Relaxed surfaces of Rb3CsMg2V2F12 (P63/mmc)

Miller indices refer to the conventional cell with roughly a = 6.0 Å, c = 20.3 Å. A slab's termination, or an adsorbate's site, needn't be the most stable one. Unless it was free, the lattice is the bulk crystal's, which may come from another functional.

A (10-10) slab (4 Cs, 48 F, 8 Mg, 12 Rb and 8 V atoms), relaxed in r2SCAN+U:
80
Lattice="5.9843 0 0 0 20.2963 0 0 0 26.7451" pbc="T T F"
Cs 0 4.665 8.002
F 2.992 5.101 8.199
Rb 0 10.057 8.486
F 2.992 10.535 8.684
F 1.693 2.311 9.181
F 4.291 2.311 9.181
F 1.653 7.944 9.204
F 4.331 7.944 9.204
V 2.992 3.777 9.802
V 2.992 6.496 9.776
F 0 17.932 10.021
Mg 2.992 1.115 10.088
Mg 2.992 9.223 10.062
Rb 2.992 17.563 10.072
F 0 12.343 10.197
Rb 2.992 12.774 10.181
F 1.589 5.123 10.535
F 4.395 5.123 10.535
F 1.584 20.248 10.696
F 4.4 20.248 10.696
F 1.396 15.192 10.794
F 4.588 15.192 10.794
F 1.467 10.061 11.066
F 4.517 10.061 11.066
F 2.992 7.715 11.448
F 2.992 2.492 11.464
V 0 16.555 11.543
Mg 0 19.326 11.457
Rb 0 2.701 11.616
Rb 0 7.452 11.65
V 0 13.861 11.605
Mg 0 11.108 11.846
F 1.309 17.957 12.303
F 4.675 17.957 12.303
F 1.308 12.525 12.481
F 4.676 12.525 12.481
F 0 0.089 13.125
F 0 15.242 13.175
Cs 2.992 5.099 13.289
Rb 2.992 20.148 13.29
Rb 2.992 10 13.455
Cs 2.992 15.248 13.456
F 0 5.094 13.57
F 0 10.237 13.62
F 1.308 2.377 14.264
F 4.676 2.377 14.264
F 1.309 7.809 14.442
F 4.675 7.809 14.442
Mg 0 0.96 14.899
V 0 3.712 15.14
Rb 0 12.849 15.129
Rb 0 17.6 15.095
V 0 6.407 15.202
Mg 0 9.178 15.288
F 2.992 12.64 15.281
F 2.992 17.863 15.297
F 1.467 20.21 15.679
F 4.517 20.21 15.679
F 1.396 5.044 15.951
F 4.588 5.044 15.951
F 1.584 10.099 16.049
F 4.4 10.099 16.049
F 1.589 15.271 16.21
F 4.395 15.271 16.21
F 0 2.195 16.548
Rb 2.992 2.625 16.564
Rb 2.992 7.415 16.673
F 0 7.784 16.724
Mg 2.992 11.263 16.658
Mg 2.992 19.371 16.683
V 2.992 13.925 16.943
V 2.992 16.644 16.969
F 1.653 18.092 17.541
F 4.331 18.092 17.541
F 1.693 12.459 17.564
F 4.291 12.459 17.564
F 2.992 0.387 18.061
Rb 0 20.205 18.26
F 2.992 15.25 18.546
Cs 0 14.814 18.743

A (11-26) slab (10 Cs, 120 F, 20 Mg, 30 Rb and 20 V atoms), relaxed in r2SCAN+U with the first 72 atoms held:
200
Lattice="10.3651 0 0 0 27.097 0 0 0 27.4948" pbc="T T F"
Mg 8.638 0.926 12.028
F 8.429 5.381 11.975
Mg 6.91 14.474 12.028
F 7.119 18.93 11.975
F 6.151 12.586 12.114
F 9.397 26.134 12.114
Rb 3.455 5.621 12.186
Rb 1.728 19.169 12.186
F 0.968 12.346 12.385
F 4.214 25.895 12.385
V 1.728 10.437 12.452
V 3.455 23.986 12.452
F 2.521 8.509 12.581
F 2.662 22.057 12.581
F 0 1.654 12.672
Rb 5.183 1.654 12.672
Rb 0 15.202 12.672
F 5.183 15.202 12.672
F 7.704 8.348 12.764
F 7.844 21.896 12.764
V 6.91 6.419 12.893
V 8.638 19.968 12.893
F 6.151 4.51 12.96
F 9.397 18.059 12.96
F 0.968 4.27 13.231
Rb 8.638 11.236 13.158
F 4.214 17.819 13.231
Rb 6.91 24.784 13.158
Mg 1.728 2.382 13.316
Mg 3.455 15.931 13.316
F 3.246 11.475 13.37
F 1.936 25.023 13.37
F 2.591 0.663 13.793
F 7.774 0.663 13.793
Cs 0 7.437 13.793
F 5.323 7.437 13.793
F 2.591 14.211 13.793
F 7.774 14.211 13.793
Cs 5.183 20.985 13.793
F 10.225 20.985 13.793
F 3.246 3.399 14.216
F 1.936 16.948 14.216
Mg 1.728 12.492 14.27
Mg 3.455 26.04 14.27
Rb 8.638 3.638 14.427
F 0.968 10.604 14.355
Rb 6.91 17.187 14.427
F 4.214 24.152 14.355
F 6.151 10.364 14.626
F 9.397 23.912 14.626
V 6.91 8.455 14.693
V 8.638 22.003 14.693
F 7.704 6.526 14.822
F 7.844 20.075 14.822
F 0 13.22 14.914
Rb 5.183 13.22 14.914
Rb 0 26.769 14.914
F 5.183 26.769 14.914
F 2.521 6.365 15.005
F 2.662 19.914 15.005
V 1.728 4.437 15.134
V 3.455 17.985 15.134
F 0.968 2.528 15.201
F 4.214 16.076 15.201
Rb 3.455 9.253 15.4
Rb 1.728 22.802 15.4
F 6.151 2.288 15.472
F 9.397 15.837 15.472
Mg 6.91 0.4 15.558
F 8.429 9.493 15.611
Mg 8.638 13.948 15.558
F 7.119 23.041 15.611
F 6.791 8.444 8.075
F 8.757 21.992 8.075
F 0.237 5.411 8.321
F 7.726 12.245 8.255
F 4.946 18.96 8.321
F 7.821 25.794 8.255
V 6.895 10.34 8.369
V 8.653 23.889 8.369
Rb 5.383 6.009 8.463
Rb 10.164 19.558 8.463
F 1.026 8.064 8.751
F 4.157 21.612 8.751
Rb 7.003 1.728 8.864
Rb 8.545 15.276 8.864
Mg 1.738 6.195 9.04
Mg 3.445 19.743 9.04
F 1.838 2.006 9.094
F 3.345 15.555 9.094
F 2.912 4.632 9.224
F 5.407 11.408 9.189
F 2.271 18.18 9.224
F 10.141 24.956 9.189
F 7.562 4.405 9.332
F 7.986 17.954 9.332
Cs 0.165 11.823 9.442
Cs 5.017 25.371 9.442
F 4.437 1.156 9.597
F 0.746 14.704 9.597
Rb 8.842 7.119 9.707
F 3.296 7.296 9.692
Rb 6.706 20.668 9.707
F 1.887 20.844 9.692
Mg 3.391 2.767 9.819
Mg 1.791 16.315 9.819
F 9.332 0.8 10.153
F 7.746 10.481 10.182
V 6.924 12.423 10.168
F 6.216 14.349 10.153
F 7.802 24.03 10.182
V 8.624 25.972 10.168
Rb 10.302 3.568 10.283
Rb 5.246 17.117 10.283
F 5.134 3.611 10.43
F 0.049 17.16 10.43
F 2.522 10.404 10.528
F 2.661 23.953 10.528
V 1.797 8.431 10.604
V 3.385 21.979 10.604
Rb 3.53 13.38 10.757
Rb 1.652 26.928 10.757
F 1.083 6.488 10.872
F 4.099 20.036 10.872
F 6.15 6.266 10.994
F 9.397 19.815 10.994
Mg 6.865 4.323 11.103
F 8.447 13.425 11.122
Mg 8.682 17.872 11.103
F 7.101 26.974 11.122
F 0.184 9.447 11.469
F 4.998 22.995 11.469
F 2.655 2.594 11.62
F 7.734 2.611 11.603
F 2.527 16.142 11.62
F 7.814 16.16 11.603
Cs 5.179 9.586 11.671
Cs 0.003 23.135 11.671
F 7.734 12.255 15.937
F 7.814 25.803 15.937
Cs 5.196 5.321 15.999
F 2.651 12.263 15.974
Cs 10.352 18.869 15.999
F 2.532 25.812 15.974
F 0.18 5.456 16.152
F 5.003 19.004 16.152
F 8.449 1.435 16.454
Mg 6.854 10.53 16.536
F 7.098 14.983 16.454
Mg 8.693 24.078 16.536
F 6.171 8.619 16.588
F 9.376 22.168 16.588
Rb 3.548 1.492 16.87
F 1.181 8.494 16.916
Rb 1.634 15.041 16.87
F 4.001 22.043 16.916
V 1.8 6.456 16.989
V 3.383 20.005 16.989
F 2.498 4.501 17.067
Rb 10.333 11.258 17.102
F 2.685 18.05 17.067
Rb 5.214 24.806 17.102
F 5.151 11.344 17.151
F 0.031 24.892 17.151
F 6.209 0.49 17.42
V 6.922 2.412 17.426
F 9.338 14.038 17.42
V 8.625 15.96 17.426
F 7.748 4.349 17.453
F 7.8 17.898 17.453
F 3.515 7.419 17.625
F 1.667 20.968 17.625
Rb 8.56 7.653 17.841
Mg 3.409 12.14 17.785
Rb 6.988 21.201 17.841
Mg 1.774 25.689 17.785
F 0.799 0.227 18.018
F 4.384 13.776 18.018
Cs 0.15 3.017 18.15
Cs 5.032 16.565 18.15
F 7.845 10.531 18.169
F 7.703 24.08 18.169
F 5.442 3.413 18.452
Mg 2.311 8.574 18.499
F 2.889 10.32 18.472
F 1.789 12.813 18.473
F 10.106 16.962 18.452
Mg 2.871 22.122 18.499
F 2.294 23.868 18.472
F 3.394 26.361 18.473
Rb 6.992 13.085 18.732
Rb 8.555 26.634 18.732
F 1.293 7.049 18.999
F 3.89 20.597 18.999
F 7.75 2.467 19.331
V 7.006 4.391 19.332
F 7.797 16.015 19.331
V 8.542 17.94 19.332
F 7.471 6.132 19.885
F 8.077 19.68 19.885

A (11-26) slab (10 Cs, 120 F, 20 Mg, 30 Rb and 20 V atoms), relaxed in r2SCAN+U with the first 72 atoms held:
200
Lattice="10.3651 0 0 0 27.097 0 0 0 27.586" pbc="T T F"
Mg 3.455 6.873 12.028
F 3.246 11.329 11.975
Mg 1.728 20.422 12.028
F 1.936 24.877 11.975
F 4.214 4.985 12.114
F 0.968 18.533 12.114
Rb 8.638 11.568 12.186
Rb 6.91 25.116 12.186
F 9.397 4.745 12.385
F 6.151 18.294 12.385
V 8.638 2.836 12.452
V 6.91 16.384 12.452
F 7.844 0.908 12.581
F 7.704 14.456 12.581
Rb 0 7.601 12.672
F 5.183 7.601 12.672
F 0 21.15 12.672
Rb 5.183 21.15 12.672
F 2.662 0.746 12.764
F 2.521 14.295 12.764
V 1.728 12.367 12.893
V 3.455 25.915 12.893
F 0.968 10.457 12.96
F 4.214 24.006 12.96
Rb 1.728 3.635 13.158
F 6.151 10.218 13.231
Rb 3.455 17.183 13.158
F 9.397 23.766 13.231
Mg 6.91 8.329 13.316
Mg 8.638 21.878 13.316
F 7.119 3.874 13.37
F 8.429 17.422 13.37
F 2.591 6.61 13.793
F 7.774 6.61 13.793
F 0.14 13.384 13.793
Cs 5.183 13.384 13.793
F 2.591 20.158 13.793
F 7.774 20.158 13.793
Cs 0 26.933 13.793
F 5.042 26.933 13.793
F 8.429 9.346 14.216
F 7.119 22.895 14.216
Mg 8.638 4.891 14.27
Mg 6.91 18.439 14.27
F 9.397 3.002 14.355
Rb 3.455 9.585 14.427
F 6.151 16.551 14.355
Rb 1.728 23.134 14.427
F 4.214 2.763 14.626
F 0.968 16.311 14.626
V 3.455 0.853 14.693
V 1.728 14.402 14.693
F 2.521 12.474 14.822
F 2.662 26.022 14.822
F 0 5.619 14.914
Rb 5.183 5.619 14.914
Rb 0 19.167 14.914
F 5.183 19.167 14.914
F 7.704 12.312 15.005
F 7.844 25.861 15.005
V 6.91 10.384 15.134
V 8.638 23.933 15.134
F 6.151 8.475 15.201
F 9.397 22.023 15.201
Rb 6.91 1.652 15.4
Rb 8.638 15.201 15.4
F 0.968 8.235 15.472
F 4.214 21.784 15.472
F 1.936 1.891 15.611
Mg 1.728 6.347 15.558
F 3.246 15.44 15.611
Mg 3.455 19.895 15.558
F 2.293 14.679 7.697
F 3.583 0.848 8.079
F 2.655 4.647 8.247
V 1.844 16.421 8.256
F 2.584 18.349 8.263
F 10.129 24.912 8.319
V 3.49 2.747 8.367
Rb 4.981 25.51 8.462
F 6.471 13.763 8.589
F 9.339 0.469 8.75
Rb 3.345 21.245 8.849
Rb 1.799 7.719 8.869
Mg 8.626 25.697 9.035
F 6.975 7.994 9.111
F 8.063 10.492 9.119
Mg 7.49 12.24 9.092
F 0.276 17.39 9.134
F 8.529 21.509 9.099
F 4.973 3.822 9.189
F 7.452 24.134 9.219
F 2.801 23.913 9.332
Cs 10.219 4.189 9.431
F 2.661 10.28 9.417
Cs 5.353 17.843 9.448
F 9.567 7.029 9.578
F 5.921 20.672 9.587
Rb 3.377 13.161 9.744
Rb 1.522 26.622 9.708
F 7.067 26.797 9.69
Mg 8.593 8.667 9.802
Mg 6.974 22.274 9.818
F 8.695 13.398 9.961
F 2.584 16.466 10.135
F 2.635 2.886 10.179
V 3.448 4.834 10.162
F 4.153 6.762 10.159
V 1.747 18.397 10.166
F 1.031 20.316 10.161
Rb 0.061 23.083 10.297
F 10.334 9.471 10.431
F 5.233 23.117 10.434
F 7.843 2.804 10.526
Rb 5.153 9.548 10.472
F 7.679 16.32 10.521
V 8.568 0.831 10.605
V 6.981 14.363 10.596
Rb 6.842 5.761 10.732
F 6.362 12.326 10.677
Rb 8.74 19.342 10.748
F 9.28 25.983 10.867
F 0.989 12.2 10.996
F 4.216 25.767 10.996
F 1.921 5.824 11.118
Mg 1.67 10.289 11.05
F 3.269 19.387 11.136
Mg 3.499 23.822 11.103
F 5.364 15.363 11.44
F 10.183 1.847 11.465
F 2.552 8.563 11.646
F 7.831 8.56 11.612
Cs 0.019 15.503 11.597
F 2.632 22.111 11.606
F 7.707 22.087 11.62
Cs 5.192 1.976 11.656
F 2.552 18.206 15.941
Cs 5.191 24.792 15.93
F 2.632 4.658 15.98
F 7.707 4.681 15.966
Cs 0.019 11.265 15.989
F 7.831 18.208 15.974
F 5.364 11.405 16.147
F 10.183 24.921 16.121
Mg 3.499 2.946 16.483
F 3.269 7.382 16.45
Mg 1.67 16.479 16.536
F 1.921 20.944 16.468
F 4.216 1.002 16.59
F 0.989 14.569 16.59
F 9.28 0.785 16.719
Rb 8.74 7.426 16.837
F 6.362 14.442 16.909
Rb 6.842 21.007 16.854
V 6.982 12.405 16.99
V 8.568 25.937 16.981
F 7.679 10.449 17.065
Rb 5.153 17.22 17.114
F 7.843 23.965 17.06
F 5.233 3.651 17.152
F 10.334 17.297 17.155
Rb 0.061 3.686 17.289
F 1.031 6.453 17.425
V 1.747 8.372 17.42
F 4.153 20.007 17.427
V 3.448 21.935 17.424
F 2.635 23.882 17.407
F 2.584 10.303 17.451
F 8.695 13.37 17.625
Mg 6.974 4.494 17.768
Rb 3.377 13.608 17.842
Mg 8.592 18.102 17.784
Rb 1.522 0.146 17.878
F 7.067 27.068 17.896
F 5.92 6.097 18
F 9.567 19.739 18.008
Cs 5.353 8.926 18.138
F 2.66 16.488 18.169
Cs 10.219 22.579 18.155
F 2.801 2.856 18.254
F 7.453 2.634 18.366
F 4.973 22.947 18.397
F 8.529 5.26 18.487
F 0.276 9.378 18.451
Mg 7.491 14.528 18.494
F 8.063 16.276 18.467
F 6.975 18.775 18.475
Mg 8.627 1.072 18.551
Rb 3.345 5.524 18.737
Rb 1.799 19.05 18.716
F 9.339 26.3 18.836
F 6.471 13.005 18.997
Rb 4.981 1.259 19.123
V 3.49 24.022 19.219
F 10.129 1.856 19.267
F 2.583 8.42 19.323
V 1.842 10.348 19.33
F 2.655 22.122 19.339
F 3.583 25.921 19.507
F 2.292 12.09 19.889

A (20-23) slab (10 Cs, 120 F, 20 Mg, 30 Rb and 20 V atoms), relaxed in r2SCAN+U with the first 119 atoms held:
200
Lattice="5.9843 0 0 2.9921 43.4682 0 0 0 32.109" pbc="T T F"
V 2.992 16.102 12.507
Mg 5.984 21.097 12.571
F 5.984 25.495 12.556
F 1.496 19.88 13.03
F 4.488 19.88 13.03
Mg 5.984 31.81 12.974
F 2.992 41.615 13.03
Rb 5.984 41.615 13.03
Mg 2.992 7.951 13.085
F 2.992 14.265 13.503
Mg 2.992 18.664 13.489
Cs 5.984 14.215 13.635
V 5.984 23.659 13.552
F 1.677 17.124 13.712
F 4.307 17.124 13.712
F 4.61 35.924 13.7
F 7.359 35.924 13.7
Rb 2.992 38.523 13.695
F 2.992 6.14 14.018
V 5.984 34.372 13.955
F 5.984 38.746 14.005
Rb 5.984 5.767 14.099
F 1.496 8.55 14.24
F 4.488 8.55 14.24
Rb 2.992 30.284 14.24
F 5.984 30.284 14.24
F 4.669 32.806 14.169
F 7.3 32.806 14.169
F 4.669 27.762 14.31
F 7.3 27.762 14.31
Rb 2.992 11.333 14.381
F 5.984 10.96 14.461
F 5.984 21.822 14.475
V 5.984 26.197 14.524
Cs 2.992 2.885 14.845
Rb 2.992 22.045 14.784
F 4.61 24.644 14.779
F 7.359 24.644 14.779
F 4.307 43.444 14.767
F 7.661 43.444 14.767
V 5.984 36.909 14.927
F 5.984 2.834 14.976
Mg 2.992 41.904 14.991
Mg 5.984 9.149 15.394
F 2.992 18.954 15.45
Rb 5.984 18.954 15.45
F 4.488 40.688 15.45
F 7.48 40.688 15.45
Mg 5.984 28.758 15.505
F 5.984 35.073 15.923
Mg 5.984 39.471 15.908
V 5.984 0.998 15.972
F 1.374 13.263 16.12
F 4.61 13.263 16.12
Rb 2.992 15.862 16.115
Cs 2.992 35.022 16.055
F 4.669 37.931 16.132
F 7.3 37.931 16.132
V 5.984 11.711 16.375
F 5.984 16.085 16.424
F 5.984 26.947 16.438
Rb 2.992 26.574 16.519
F 1.315 10.145 16.589
F 4.669 10.145 16.589
F 1.315 5.101 16.73
F 4.669 5.101 16.73
Rb 2.992 7.623 16.659
F 5.984 7.623 16.659
F 4.488 29.357 16.659
F 7.48 29.357 16.659
Rb 5.984 32.14 16.8
V 5.984 3.536 16.944
F 2.992 31.767 16.881
F 2.992 42.629 16.894
F 1.374 1.983 17.199
F 4.61 1.983 17.199
F 1.677 20.783 17.187
F 4.307 20.783 17.187
Rb 5.984 42.853 17.204
V 5.984 14.248 17.347
Cs 5.984 23.692 17.264
Mg 2.992 19.243 17.41
F 2.992 23.642 17.396
Mg 2.992 29.956 17.814
Mg 5.984 6.097 17.925
F 1.496 18.027 17.869
F 4.488 18.027 17.869
Rb 2.992 39.761 17.869
F 5.984 39.761 17.869
F 5.984 12.412 18.343
Mg 5.984 16.81 18.328
V 2.992 21.805 18.392
Cs 2.992 12.362 18.474
F 4.367 34.071 18.54
F 7.602 34.071 18.54
Rb 5.984 36.669 18.535
F 1.315 15.271 18.552
F 4.669 15.271 18.552
V 2.992 32.518 18.795
F 2.992 36.893 18.844
Rb 2.992 3.914 18.938
F 5.984 4.286 18.858
F 4.307 30.952 19.009
F 7.661 30.952 19.009
F 1.496 6.696 19.079
F 4.488 6.696 19.079
F 2.992 28.43 19.079
Rb 5.984 28.43 19.079
Rb 5.984 9.479 19.22
F 4.307 25.908 19.15
F 7.661 25.908 19.15
F 2.992 9.106 19.301
F 2.992 19.968 19.314
V 2.992 24.343 19.364
Rb 5.984 20.192 19.624
F 1.618 22.79 19.619
F 4.367 22.79 19.619
F 4.669 41.59 19.607
F 7.3 41.59 19.607
Rb 0.031 0.089 8.42
F 5.992 43.112 8.391
F 4.72 38.087 8.847
Rb 6.054 40.49 8.984
F 3.106 40.624 9.171
F 1.21 10.427 9.723
F 2.924 12.678 9.655
Rb 5.985 13.038 9.712
F 1.667 1.788 9.927
F 4.361 1.771 9.933
Cs 6.005 4.996 9.962
V 3.249 38.682 9.999
F 3.01 4.732 10.088
Mg 3.004 0.266 10.192
Mg 2.644 11.022 10.744
F 4.472 42.542 10.738
F 7.493 42.484 10.713
F 5.984 20.478 10.759
Rb 2.992 20.943 10.806
F 3.072 36.897 10.915
V 3.015 2.875 11.044
Mg 3.005 41.268 11.093
Cs 6.085 37.038 11.186
F 7.753 39.632 11.195
F 1.625 15.126 11.259
F 4.386 15.123 11.251
F 4.34 39.768 11.335
Rb 5.985 17.769 11.429
V 3.003 13.602 11.514
F 2.992 17.965 11.588
F 4.232 11.906 11.663
F 1.638 6.966 11.923
F 4.335 6.989 11.909
Rb 5.919 9.392 11.89
F 2.953 9.539 11.937
F 1.583 12.157 11.928
F 4.593 31.237 11.892
F 6.18 33.591 12.04
Rb 3.15 34.063 11.987
F 3.015 1.07 12.061
V 2.998 5.426 12.053
F 1.619 3.871 12.261
F 4.397 3.886 12.265
Rb 6.002 1.265 12.354
F 4.638 22.622 12.377
F 7.331 22.622 12.377
Cs 2.997 25.736 12.417
Cs 6.017 0.974 19.656
V 2.993 35.044 19.811
F 3.048 0.96 19.878
Mg 5.984 40.022 19.878
Mg 2.975 7.27 20.213
Mg 2.78 26.947 20.285
F 4.409 38.901 20.311
F 7.559 38.9 20.309
Mg 2.991 37.602 20.605
F 2.995 33.214 20.76
V 6.005 42.594 20.866
Cs 5.989 33.121 20.981
F 7.682 36.149 20.961
F 4.287 36.151 20.961
V 2.973 9.83 21.235
Rb 6.041 24.91 21.221
F 1.67 8.294 21.347
F 2.939 11.689 21.344
F 3.099 25.247 21.262
F 7.328 27.501 21.335
F 1.601 3.051 21.401
F 2.938 5.696 21.372
F 4.258 8.273 21.377
Rb 5.905 5.948 21.51
F 4.24 3.337 21.681
F 5.987 40.765 21.748
V 3.028 1.631 21.85
Rb 3.006 41.112 21.853
F 1.641 0.102 22.1
F 4.419 0.1 22.108
Mg 2.643 4.214 22.574
F 1.2 4.803 23.582
Rb 5.992 2.249 23.653
F 2.928 2.574 23.692

A (11-27) slab (10 Cs, 120 F, 20 Mg, 30 Rb and 20 V atoms), relaxed in r2SCAN+U with the first 73 atoms held:
200
Lattice="10.3651 0 0 5.1825 29.1656 0 0 0 26.7643" pbc="T T F"
F 9.397 22.658 11.412
F 8.429 0.088 11.509
V 3.455 16.71 11.463
F 13.027 18.642 11.483
Mg 8.638 12.652 11.576
F 9.397 14.541 11.635
Rb 3.455 0.31 11.739
F 2.591 10.901 11.919
F 7.774 10.901 11.919
F 5.183 25.484 11.919
Rb 10.365 25.484 11.919
Rb 12.093 21.492 12.098
F 6.151 7.261 12.202
Mg 6.91 9.15 12.262
F 7.119 21.714 12.328
F 2.521 3.16 12.354
V 1.728 5.092 12.374
F 5.042 17.655 12.439
Cs 10.365 17.655 12.439
F 11.333 28.309 12.425
V 6.91 1.053 12.505
F 7.704 2.985 12.524
F 11.333 7.001 12.453
F 7.119 13.597 12.551
Mg 6.91 26.16 12.617
F 6.151 28.05 12.676
Rb 12.093 13.819 12.78
F 5.183 9.827 12.96
Rb 10.365 9.827 12.96
F 7.774 24.409 12.96
F 12.956 24.409 12.96
Rb 8.638 5.834 13.14
F 9.397 20.769 13.243
Mg 8.638 22.659 13.303
F 3.246 6.057 13.369
F 13.027 16.668 13.396
V 3.455 18.601 13.415
F 5.323 1.998 13.48
Cs 10.365 1.998 13.48
F 9.397 12.652 13.466
V 8.638 14.561 13.546
F 4.214 20.509 13.495
F 7.844 16.493 13.565
F 8.429 27.105 13.592
Mg 3.455 10.503 13.658
F 4.214 12.392 13.718
Rb 13.82 27.327 13.821
F 2.591 8.752 14.001
F 7.774 8.752 14.001
Rb 5.183 23.335 14.001
F 10.365 23.335 14.001
Rb 6.91 19.343 14.181
F 0.968 5.112 14.284
Mg 1.728 7.001 14.344
F 7.704 1.011 14.437
F 12.301 19.565 14.41
V 6.91 2.943 14.456
F 6.151 4.852 14.536
Cs 5.183 15.506 14.521
F 10.225 15.506 14.521
F 6.151 26.161 14.507
F 2.521 0.836 14.606
F 12.301 11.448 14.633
V 6.91 28.069 14.587
Mg 12.093 24.011 14.699
F 11.333 25.901 14.759
Rb 6.91 11.67 14.862
Rb 5.183 7.678 15.042
F 10.365 7.678 15.042
F 7.774 22.261 15.042
F 12.956 22.261 15.042
Rb 3.455 3.686 15.222
F 4.214 18.62 15.325
F 11.686 7.994 7.11
F 7.34 3.816 7.461
V 1.758 9.572 8.04
V 6.878 5.502 8.159
F 7.663 7.401 8.317
F 11.249 11.38 8.334
F 5.091 22.163 8.335
F 1.125 2.7 8.372
Cs 10.236 22.626 8.522
F 8.721 25.205 8.548
F 7.718 28.45 8.519
F 7.011 17.934 8.573
Mg 2.109 1.112 8.699
F 4.94 13.939 8.843
Rb 12.181 18.439 8.877
F 13.056 28.606 8.922
Rb 10.245 14.324 9.033
F 12.832 21.135 9.033
Rb 8.596 10.235 9.114
F 9.706 17.105 9.063
F 5.358 6.414 9.187
F 3.185 10.465 9.174
V 13.864 22.871 9.201
Mg 8.666 26.903 9.225
Rb 8.434 2.093 9.349
Cs 10.448 6.438 9.252
V 8.604 18.754 9.321
F 7.918 20.778 9.378
F 14.648 24.803 9.41
F 4.095 16.604 9.51
F 3.408 2.151 9.575
Mg 3.503 14.681 9.698
F 7.983 12.852 9.806
F 11.374 9.342 9.911
F 10.28 27.555 9.899
F 7.674 5.351 10.016
F 2.394 13.13 9.995
Rb 6.756 23.555 10.025
Rb 4.95 27.583 9.957
Rb 6.799 15.671 10.138
Cs 5.207 19.801 10.052
V 6.893 7.3 10.235
Mg 12.076 11.325 10.187
F 12.268 23.834 10.228
F 10.215 19.81 10.266
F 1.118 1.111 10.352
V 1.765 3.15 10.381
F 2.489 5.1 10.437
F 6.161 9.207 10.399
F 12.295 15.731 10.415
Mg 12.054 28.271 10.488
F 6.122 1.031 10.622
Rb 5.25 12.009 10.785
F 7.681 26.555 10.824
Rb 3.533 8.073 11.042
F 10.37 11.877 10.965
F 12.925 26.545 11.036
F 7.897 18.828 11.245
F 4.117 22.89 11.159
Mg 13.774 24.79 11.199
F 10.552 4.124 11.309
F 8.435 8.212 11.261
V 8.653 20.741 11.311
Cs 5.207 4.211 11.405
F 4.215 14.804 11.511
F 8.479 3.879 15.355
Mg 13.844 20.522 15.36
F 4.213 10.42 15.519
F 7.866 14.48 15.5
V 8.604 16.444 15.49
F 9.302 18.381 15.464
F 5.348 29.041 15.639
V 3.51 12.361 15.674
F 2.755 14.282 15.67
F 13.607 25.004 15.697
Cs 10.397 28.908 15.68
Mg 8.625 8.34 15.752
F 7.794 6.579 15.932
F 9.341 10.325 15.948
F 2.553 6.588 16.105
F 5.204 21.22 16.101
Rb 10.418 21.198 16.239
Rb 8.727 24.948 16.213
F 6.146 2.961 16.345
Mg 6.899 4.859 16.485
F 7.052 17.428 16.487
F 7.622 28.032 16.539
V 1.755 0.811 16.569
F 1.087 2.842 16.589
F 11.381 24.013 16.582
F 7.103 9.255 16.681
F 5.069 13.313 16.7
Cs 10.448 13.379 16.651
V 12.017 26.012 16.686
Rb 11.88 17.525 16.763
Mg 6.959 21.972 16.788
F 13.011 27.746 16.813
Rb 10.177 5.528 17.003
Rb 1.862 9.565 17.024
F 5.13 5.614 17.101
F 13.159 20.287 17.135
F 5.935 23.591 17.101
Rb 8.539 1.649 17.23
F 7.388 20.044 17.224
Mg 8.581 18.511 17.28
F 3.382 1.816 17.403
Cs 5.268 26.435 17.386
F 2.635 12.361 17.547
F 9.186 16.565 17.457
F 9.377 8.409 17.613
V 3.421 14.34 17.615
F 8.497 22.608 17.642
F 10.449 26.679 17.593
Rb 13.722 22.888 17.703
Mg 3.466 6.187 17.759
V 8.454 10.244 17.753
Rb 4.96 18.643 17.873
F 7.965 4.417 17.979
F 4.578 15.929 17.996
Rb 7.027 14.647 18.144
F 10.071 19.191 18.102
F 12.147 15.202 18.25
Mg 2.052 2.825 18.258
F 8.215 12.077 18.287
F 2.512 4.631 18.407
F 1.061 1.247 18.575
F 3.138 7.742 18.614
